Relaxed structures: P63/m LaBr3(10-10) on P63/mmc MoSe2(0001)

2 cells of LaBr3(10-10) on 7 of MoSe2(0001), with [1-213] along [5-4-10]; the film is strained by −3.0% and −4.9% in the plane and +4.4% along its normal. The learned potential PET-MAD placed the film on the substrate, for up to three pairs of terminations. DFT then relaxed up to 6 Å on each side of the interface, with the rest of the substrate held and the rest of the film rigid, and the same atoms of each slab alone.

The interface (36 Br, 12 La, 28 Mo and 56 Se atoms), relaxed in r2SCAN+rVV10:
132
Lattice="-1.655 8.5995 0 -6.6199 -5.733 0 0 0 60.48" pbc="T T F"
Se -6.615 -1.911 7.015
Se -3.305 -1.911 7.015
Se -4.96 0.955 7.015
Se -1.65 0.955 7.015
Se -6.615 3.822 7.015
Se -3.305 3.822 7.015
Se -1.65 6.688 7.015
Mo -6.617 -3.823 8.669
Mo -4.962 -0.956 8.669
Mo -1.652 -0.956 8.669
Mo -6.617 1.91 8.669
Mo -3.307 1.91 8.669
Mo -4.962 4.777 8.669
Mo -1.652 4.777 8.669
Se -6.617 -1.912 10.318
Se -3.307 -1.912 10.318
Se -4.962 0.954 10.318
Se -1.653 0.954 10.318
Se -6.617 3.821 10.318
Se -3.308 3.821 10.318
Se -1.653 6.687 10.318
Se -6.62 -3.822 13.603
Se -4.965 -0.955 13.603
Se -1.655 -0.956 13.603
Se -6.62 1.911 13.603
Se -3.31 1.911 13.603
Se -4.965 4.777 13.603
Se -1.655 4.777 13.603
Mo -6.62 -1.911 15.262
Mo -3.31 -1.911 15.262
Mo -4.965 0.956 15.262
Mo -1.655 0.955 15.262
Mo -6.62 3.822 15.262
Mo -3.31 3.822 15.262
Mo -1.655 6.689 15.262
Se -6.62 -3.822 16.922
Se -4.965 -0.955 16.922
Se -1.655 -0.956 16.922
Se -6.62 1.911 16.922
Se -3.31 1.911 16.922
Se -4.965 4.777 16.922
Se -1.655 4.777 16.922
Se -6.62 -1.911 20.166
Se -3.31 -1.911 20.166
Se -4.965 0.956 20.166
Se -1.655 0.955 20.166
Se -6.62 3.822 20.166
Se -3.31 3.822 20.166
Se -1.655 6.689 20.166
Mo -6.62 -3.822 21.825
Mo -4.965 -0.955 21.825
Mo -1.655 -0.956 21.825
Mo -6.62 1.911 21.825
Mo -3.31 1.911 21.825
Mo -4.965 4.777 21.825
Mo -1.655 4.777 21.825
Se -6.62 -1.911 23.485
Se -3.31 -1.911 23.485
Se -4.965 0.956 23.485
Se -1.655 0.955 23.485
Se -6.62 3.822 23.485
Se -3.31 3.822 23.485
Se -1.655 6.689 23.485
Se -6.63 -3.834 26.721
Se -4.969 -0.973 26.728
Se -1.668 -0.971 26.727
Se -6.629 1.891 26.724
Se -3.321 1.9 26.725
Se -4.976 4.762 26.731
Se -1.668 4.761 26.729
Mo -6.627 -1.924 28.382
Mo -3.321 -1.928 28.392
Mo -4.969 0.937 28.382
Mo -1.666 0.946 28.379
Mo -6.636 3.802 28.381
Mo -3.321 3.803 28.39
Mo -1.666 6.671 28.382
Se -6.636 -3.828 30.031
Se -4.975 -0.97 30.05
Se -1.659 -0.957 30.032
Se -6.624 1.884 30.029
Se -3.319 1.895 30.048
Se -4.986 4.75 30.038
Se -1.663 4.764 30.045
Br -7.417 3.369 33.179
Br -4.079 6.209 33.163
Br -5.314 0.94 34.526
Br -2 3.799 34.542
La -5.038 3.963 34.896
La -1.726 6.831 34.901
Br -5.327 -2.373 35.322
Br -2.027 0.485 35.324
Br -7.166 3.08 36.931
Br -3.854 5.94 36.932
La -4.165 -0.381 37.325
La -0.859 2.49 37.319
Br -7.173 -0.248 37.527
Br -3.869 2.614 37.527
Br -4.998 -2.764 39.073
Br -1.688 0.103 39.073
Br -5.026 0.601 40.275
Br -1.717 3.468 40.275
Br -6.155 -4.77 41.823
Br -2.845 -1.903 41.823
La -5.849 -1.788 42.014
La -2.539 1.079 42.014
Br -4.507 3.348 42.496
Br -1.197 6.214 42.496
Br -4.694 0.225 44.052
Br -1.384 3.091 44.052
La -6.661 2.492 44.539
La -3.351 5.358 44.539
Br -4.698 -3.122 44.734
Br -1.388 -0.256 44.734
Br -7.48 0.103 46.279
Br -4.17 2.969 46.279
Br -7.509 3.468 47.481
Br -4.199 6.334 47.481
Br -5.324 0.945 49.014
Br -2.014 3.812 49.014
La -5.02 3.938 49.207
La -1.71 6.805 49.207
Br -5.328 -2.389 49.663
Br -2.018 0.477 49.663
Br -7.171 3.082 51.225
Br -3.861 5.948 51.225
La -4.146 -0.403 51.692
La -0.836 2.464 51.692
Br -7.186 -0.242 51.959
Br -3.877 2.625 51.959
Br -5.147 -2.594 53.498
Br -1.837 0.273 53.498

The strained slab of P63/m LaBr3(10-10) alone (36 Br and 12 La atoms), relaxed in r2SCAN+rVV10:
48
Lattice="-1.655 8.5995 0 -6.6199 -5.733 0 0 0 33.6" pbc="T T F"
Br -7.332 3.283 6.58
Br -4.021 6.151 6.58
Br -5.308 0.936 8.135
Br -1.999 3.799 8.135
La -5.035 3.97 8.392
La -1.725 6.834 8.396
Br -5.326 -2.388 8.838
Br -2.016 0.479 8.839
Br -7.166 3.085 10.419
Br -3.858 5.949 10.419
La -4.171 -0.378 10.863
La -0.861 2.489 10.863
Br -7.17 -0.257 11.061
Br -3.861 2.609 11.061
Br -4.991 -2.772 12.594
Br -1.681 0.095 12.594
Br -5.02 0.593 13.796
Br -1.71 3.46 13.796
Br -6.149 -4.778 15.345
Br -2.839 -1.911 15.345
La -5.842 -1.796 15.536
La -2.532 1.071 15.536
Br -7.81 0.473 16.018
Br -4.5 3.34 16.018
Br -4.688 0.217 17.573
Br -1.378 3.084 17.573
La -6.654 2.484 18.06
La -3.344 5.35 18.06
Br -4.691 -3.13 18.255
Br -1.381 -0.263 18.255
Br -7.473 0.095 19.801
Br -4.163 2.961 19.801
Br -7.502 3.46 21.003
Br -4.192 6.326 21.003
Br -5.317 0.938 22.536
Br -2.007 3.804 22.536
La -5.014 3.931 22.729
La -1.704 6.797 22.729
Br -5.321 -2.397 23.185
Br -2.011 0.469 23.185
Br -7.164 3.074 24.746
Br -3.854 5.941 24.746
La -4.14 -0.411 25.213
La -0.83 2.456 25.213
Br -7.18 -0.249 25.48
Br -3.87 2.617 25.48
Br -5.14 -2.602 27.02
Br -1.83 0.265 27.02
